Relaxed structures from a DFT study of a free-standing (-111) film of 3 cation layers cut from monoclinic (P21/c) ZrO2; bare

They can include metastable forms, forms that only their symmetry keeps from distorting, and reference structures, such as a clean host or a free molecule. Many lattices were held, and may come from another functional. Learned potentials proposed many of the starting structures, and made any amorphous part.

A film (24 O and 12 Zr atoms), relaxed in r2SCAN+rVV10:
36
Lattice="6.7597 0 0 3.2553 6.5656 0 0 0 22.8" pbc="T T F"
O 8.558 4.389 6.993
O 5.57 3.527 7.44
O 0.295 0.179 7.529
O 3.402 2.369 7.932
Zr 3.559 4.49 7.892
Zr 5.415 1.575 8.15
O 7.282 6.549 8.127
Zr 2.082 0.866 8.425
Zr 7.189 4.485 8.421
O 7.377 2.316 8.943
O 5.183 5.446 9.142
O 2.362 4.617 9.489
O 5.174 1.836 10.135
O 2.357 1.148 10.507
O 6.927 4.249 10.732
Zr 7.136 2.069 11.045
O 0.175 0.026 11.207
Zr 5.402 5.626 11.286
Zr 8.866 5.045 11.513
O 4.077 4.079 11.592
Zr 3.875 2.037 11.754
O 7.34 6.42 12.067
O 1.895 2.956 12.292
O 5.837 2.267 12.664
O 5.145 6.05 13.311
O 9.083 5.223 13.657
O 3.635 1.787 13.856
Zr 2.169 3.237 14.374
Zr 7.076 6.183 14.379
Zr 5.598 2.525 14.649
O 6.985 4.118 14.674
O 7.609 1.732 14.865
Zr 3.947 6.176 14.908
O 3.956 3.924 15.27
O 5.442 0.574 15.359
O 5.708 6.279 15.807
